Relaxed structures: Pm-3m LaAlO3(110) on Ima2 Ca2Al2O5(010)

4 cells of LaAlO3(110) on 1 of Ca2Al2O5(010), with [1-10] along [001]; the film is strained by −2.3% and −4.8% in the plane and +2.2% along its normal. The learned potential PET-MAD placed the film on the substrate, for up to three pairs of terminations. DFT then relaxed up to 6 Å on each side of the interface, with the rest of the substrate held and the rest of the film rigid, and the same atoms of each slab alone.

The interface (56 Al, 28 Ca, 28 La and 154 O atoms), relaxed in r2SCAN+rVV10:
266
Lattice="5.2142 0 0 0 14.3772 0 0 0 50.4" pbc="T T F"
O 1.18 7.242 6.549
O 1.181 14.325 6.55
O 0.648 10.782 6.895
O 2.862 2.013 7.294
O 2.862 5.177 7.287
Al 2.284 10.78 7.324
Ca 5.212 1.569 7.422
Ca 5.211 5.621 7.41
Ca 5.213 8.822 7.635
Ca 5.213 12.743 7.634
Al 2.467 0.213 7.714
Al 2.467 6.979 7.713
O 2.881 9.244 7.819
O 2.881 12.314 7.822
Al 2.478 3.597 7.948
O 0.705 3.598 8.296
O 3.99 0.144 8.814
O 3.99 7.039 8.816
O 1.393 0.234 9.122
O 1.393 6.954 9.122
O 3.278 3.597 9.54
Al 5.033 3.596 9.874
O 0.16 9.209 9.984
O 0.159 12.358 9.984
Ca 2.641 8.728 10.133
Ca 2.642 12.837 10.132
Al 0.059 7.196 10.309
Al 0.059 14.366 10.31
Ca 2.648 1.59 10.474
Ca 2.646 5.601 10.475
O 0.1 2.046 10.62
O 0.103 5.143 10.625
Al 5.027 10.783 10.68
O 3.263 10.783 11.025
O 3.935 7.336 11.595
O 3.934 14.229 11.594
O 1.328 7.34 11.71
O 1.328 14.226 11.711
O 0.645 10.783 12.265
Al 2.401 10.783 12.596
O 2.733 2.027 12.702
O 2.733 5.162 12.702
Ca 0.016 1.544 12.869
Ca 0.016 5.645 12.869
Al 2.657 0 12.998
Al 2.657 7.189 12.998
Ca 0.016 8.732 13.126
Ca 0.016 12.834 13.126
O 2.733 9.216 13.293
O 2.733 12.35 13.293
Al 2.401 3.594 13.399
O 0.645 3.594 13.73
O 1.347 0.146 14.332
O 1.347 7.043 14.332
O 3.955 0.146 14.358
O 3.955 7.043 14.358
O 3.252 3.594 14.96
Al 5.008 3.594 15.292
O 0.126 9.216 15.398
O 0.126 12.35 15.398
Ca 2.623 8.732 15.565
Ca 2.623 12.834 15.565
Al 0.05 0 15.693
Al 0.05 7.189 15.693
Ca 2.623 1.544 15.821
Ca 2.623 5.645 15.821
O 0.126 2.027 15.989
O 0.126 5.162 15.989
Al 5.008 10.783 16.094
O 3.252 10.783 16.426
O 3.955 7.335 17.028
O 3.955 14.231 17.028
O 1.347 7.335 17.054
O 1.347 14.231 17.054
O 0.645 10.783 17.656
Al 2.401 10.783 17.988
O 2.733 2.027 18.093
O 2.733 5.162 18.093
Ca 0.016 1.544 18.26
Ca 0.016 5.645 18.26
Al 2.657 0 18.389
Al 2.657 7.189 18.389
Ca 0.016 8.732 18.517
Ca 0.016 12.834 18.517
O 2.733 9.216 18.684
O 2.733 12.35 18.684
Al 2.401 3.594 18.79
O 0.645 3.594 19.121
O 3.962 0.149 19.737
O 1.344 0.167 19.71
O 1.344 7.021 19.71
O 3.962 7.039 19.737
O 3.244 3.594 20.349
Al 4.999 3.594 20.678
O 0.186 9.222 20.779
O 0.185 12.344 20.778
Ca 2.62 8.786 21
Ca 2.62 12.78 21
Al 0.051 0.036 21.073
Ca 2.625 1.525 21.148
Ca 2.625 5.663 21.148
Al 0.051 7.152 21.073
O 0.107 2.059 21.424
O 0.107 5.129 21.424
Al 5.127 10.783 21.514
O 3.418 10.782 21.984
O 1.325 7.258 22.399
O 3.959 7.354 22.373
O 3.959 14.212 22.373
O 1.325 14.306 22.399
O 0.812 10.784 23.041
O 2.744 1.992 23.383
O 2.747 5.196 23.384
Al 2.602 10.783 23.583
Al 2.655 -0.001 23.68
Ca 0.052 1.66 23.738
Ca 0.052 5.529 23.738
Al 2.655 7.19 23.68
Ca 0.061 8.744 23.783
Ca 0.061 12.822 23.783
Al 2.644 3.594 24.013
O 2.504 9.031 23.951
O 2.506 12.534 23.952
O 1.218 3.595 25.006
O 3.967 0.112 25.067
O 1.409 0.215 25.091
O 1.409 6.972 25.091
O 3.967 7.079 25.067
O 3.889 3.592 25.232
O 3.767 10.782 25.205
O 0.2 9.045 26.189
O 0.198 12.52 26.187
Al 0.084 0.018 26.389
Al 0.084 7.17 26.389
La 2.685 8.92 26.387
La 2.685 12.645 26.387
La 2.678 1.772 26.523
Al 0.053 3.594 26.467
La 2.678 5.415 26.523
Al 5.129 10.783 26.513
O 0.045 1.801 26.614
O 0.041 5.387 26.613
O 1.399 10.784 27.689
O 1.427 3.596 27.799
O 1.347 7.252 27.832
O 3.982 7.313 27.782
O 1.347 14.31 27.832
O 3.982 14.254 27.781
O 4.026 3.593 27.915
O 4.013 10.782 27.888
La 0.073 1.796 29.167
O 2.688 1.767 29.152
Al 2.69 3.594 29.192
La 0.073 5.392 29.166
O 2.69 5.42 29.153
Al 2.674 7.22 29.186
La 0.075 8.976 29.227
O 2.655 9.005 29.234
Al 2.668 10.783 29.18
La 0.075 12.589 29.227
O 2.658 12.559 29.235
Al 2.674 14.345 29.186
O 1.363 3.594 30.53
O 3.994 7.196 30.54
O 1.34 10.783 30.528
O 3.994 14.37 30.54
O 1.386 0.002 30.569
O 3.953 3.593 30.585
O 1.386 7.185 30.569
O 3.959 10.782 30.585
Al 0.072 0 31.923
O 0.069 1.797 31.924
La 2.678 1.796 31.923
Al 0.072 3.594 31.923
O 0.069 5.391 31.924
La 2.678 5.39 31.923
Al 0.072 7.188 31.923
O 0.069 8.985 31.924
La 2.678 8.985 31.923
Al 0.072 10.782 31.923
O 0.069 12.58 31.924
La 2.678 12.579 31.923
O 1.375 -0.001 33.288
O 3.982 0 33.287
O 1.375 3.594 33.288
O 3.982 3.594 33.287
O 1.375 7.188 33.288
O 3.982 7.188 33.287
O 1.375 10.782 33.288
O 3.982 10.782 33.287
Al 2.679 0 34.651
La 0.07 1.796 34.651
O 2.676 1.797 34.651
Al 2.679 3.594 34.651
La 0.07 5.39 34.651
O 2.676 5.391 34.651
Al 2.679 7.188 34.651
La 0.07 8.985 34.651
O 2.676 8.985 34.651
Al 2.679 10.782 34.651
La 0.07 12.579 34.651
O 2.676 12.58 34.651
O 1.375 0 36.015
O 3.982 -0.001 36.016
O 1.375 3.594 36.015
O 3.982 3.594 36.016
O 1.375 7.188 36.015
O 3.982 7.188 36.016
O 1.375 10.782 36.015
O 3.982 10.782 36.016
Al 0.072 0 37.379
O 0.069 1.797 37.379
La 2.678 1.796 37.379
Al 0.072 3.594 37.379
O 0.069 5.391 37.379
La 2.678 5.39 37.379
Al 0.072 7.188 37.379
O 0.069 8.985 37.379
La 2.678 8.985 37.379
Al 0.072 10.782 37.379
O 0.069 12.58 37.379
La 2.678 12.579 37.379
O 3.957 -0.001 38.71
O 3.957 3.593 38.71
O 3.957 7.187 38.71
O 3.957 10.782 38.71
O 1.359 -0.001 38.755
O 1.359 3.593 38.755
O 1.359 7.188 38.755
O 1.359 10.782 38.755
Al 2.669 -0.001 40.115
La 0.086 1.798 40.068
O 2.664 1.796 40.106
Al 2.669 3.593 40.115
La 0.086 5.392 40.068
O 2.664 5.391 40.106
Al 2.669 7.188 40.115
La 0.086 8.987 40.068
O 2.664 8.985 40.106
Al 2.669 10.782 40.115
La 0.086 12.581 40.068
O 2.664 12.579 40.106
O 4.046 3.592 41.365
O 4.046 7.187 41.365
O 4.046 10.781 41.365
O 4.046 14.375 41.365
O 1.363 -0.001 41.538
O 1.363 3.594 41.538
O 1.363 7.188 41.538
O 1.363 10.782 41.538
Al 5.13 0 42.819
Al 5.13 3.595 42.819
Al 5.13 7.189 42.819
Al 5.13 10.783 42.819
La 2.705 1.798 42.875
La 2.705 5.393 42.875
La 2.705 8.987 42.875
La 2.705 12.581 42.875
O 0.27 1.798 43.09
O 0.27 5.392 43.09
O 0.27 8.986 43.09
O 0.27 12.58 43.09
O 3.646 -0.001 43.906
O 3.646 3.594 43.906
O 3.646 7.188 43.906
O 3.646 10.782 43.906

The strained slab of Pm-3m LaAlO3(110) alone (28 Al, 28 La and 84 O atoms), relaxed in r2SCAN+rVV10:
140
Lattice="5.2142 0 0 0 14.3772 0 0 0 32" pbc="T T F"
O 3.659 -0.001 6.73
O 3.659 3.594 6.73
O 3.659 7.188 6.73
O 3.659 10.782 6.729
O 0.267 1.796 7.563
O 0.267 5.39 7.564
O 0.267 8.985 7.562
O 0.267 12.579 7.563
La 2.696 1.796 7.726
La 2.696 5.391 7.726
La 2.696 8.985 7.725
La 2.696 12.579 7.726
Al 5.127 -0.001 7.824
Al 5.127 3.593 7.824
Al 5.127 7.188 7.824
Al 5.127 10.782 7.824
O 1.363 -0.001 9.089
O 1.363 3.593 9.089
O 1.363 7.188 9.089
O 1.363 10.782 9.089
O 4.046 -0.001 9.272
O 4.046 3.593 9.272
O 4.046 7.188 9.272
O 4.045 10.782 9.272
Al 2.669 -0.001 10.522
O 2.662 1.796 10.531
Al 2.669 3.593 10.522
O 2.662 5.391 10.53
Al 2.669 7.188 10.522
O 2.662 8.985 10.531
Al 2.669 10.782 10.522
O 2.662 12.579 10.53
La 0.083 1.796 10.562
La 0.083 5.391 10.562
La 0.083 8.985 10.562
La 0.083 12.579 10.562
O 1.356 -0.001 11.884
O 3.955 -0.001 11.934
O 1.356 3.594 11.884
O 3.955 3.594 11.934
O 1.356 7.188 11.884
O 3.955 7.188 11.934
O 1.356 10.782 11.884
O 3.955 10.782 11.934
Al 0.072 -0.001 13.272
O 0.07 1.796 13.273
La 2.678 1.796 13.273
Al 0.072 3.594 13.272
O 0.07 5.391 13.273
La 2.678 5.39 13.273
Al 0.072 7.188 13.272
O 0.07 8.985 13.273
La 2.678 8.984 13.273
Al 0.072 10.782 13.272
O 0.07 12.579 13.273
La 2.678 12.579 13.273
O 1.375 -0.001 14.637
O 3.983 -0.001 14.636
O 1.375 3.593 14.637
O 3.983 3.594 14.636
O 1.375 7.188 14.637
O 3.983 7.188 14.636
O 1.375 10.782 14.637
O 3.983 10.782 14.636
Al 2.679 -0.001 16
La 0.071 1.796 16
O 2.677 1.796 16.001
Al 2.679 3.594 16
La 0.071 5.39 16
O 2.677 5.391 16.001
Al 2.679 7.188 16
La 0.071 8.984 16
O 2.677 8.985 16.001
Al 2.679 10.782 16
La 0.071 12.579 16
O 2.677 12.579 16.001
O 1.375 -0.001 17.364
O 3.982 -0.001 17.365
O 1.375 3.594 17.364
O 3.982 3.593 17.365
O 1.375 7.188 17.364
O 3.982 7.188 17.365
O 1.375 10.782 17.364
O 3.982 10.782 17.365
Al 0.072 -0.001 18.728
O 0.07 1.796 18.728
La 2.678 1.796 18.728
Al 0.072 3.594 18.728
O 0.07 5.391 18.728
La 2.678 5.39 18.728
Al 0.072 7.188 18.728
O 0.07 8.985 18.728
La 2.678 8.984 18.728
Al 0.072 10.782 18.728
O 0.07 12.579 18.728
La 2.678 12.579 18.728
O 1.359 -0.001 20.104
O 1.359 3.593 20.104
O 3.957 3.593 20.059
O 1.359 7.187 20.104
O 3.957 7.187 20.059
O 1.359 10.782 20.104
O 3.957 10.781 20.059
O 3.957 14.376 20.059
La 0.086 1.798 21.417
La 0.086 5.392 21.417
La 0.086 8.986 21.417
La 0.086 12.581 21.417
Al 2.669 -0.001 21.465
O 2.664 1.796 21.456
Al 2.669 3.593 21.465
O 2.664 5.39 21.456
Al 2.669 7.187 21.465
O 2.664 8.985 21.456
Al 2.669 10.782 21.465
O 2.664 12.579 21.456
O 4.047 3.592 22.715
O 4.047 7.186 22.715
O 4.047 10.781 22.715
O 4.047 14.375 22.715
O 1.363 -0.001 22.887
O 1.363 3.593 22.887
O 1.363 7.188 22.887
O 1.363 10.782 22.887
Al 5.13 0 24.168
La 2.705 1.798 24.224
Al 5.13 3.594 24.168
La 2.705 5.393 24.224
Al 5.13 7.189 24.168
La 2.705 8.987 24.224
Al 5.13 10.783 24.168
La 2.705 12.581 24.224
O 0.271 1.797 24.439
O 0.271 5.391 24.439
O 0.271 8.986 24.439
O 0.271 12.58 24.439
O 3.646 -0.001 25.255
O 3.646 3.593 25.255
O 3.646 7.188 25.255
O 3.646 10.782 25.255
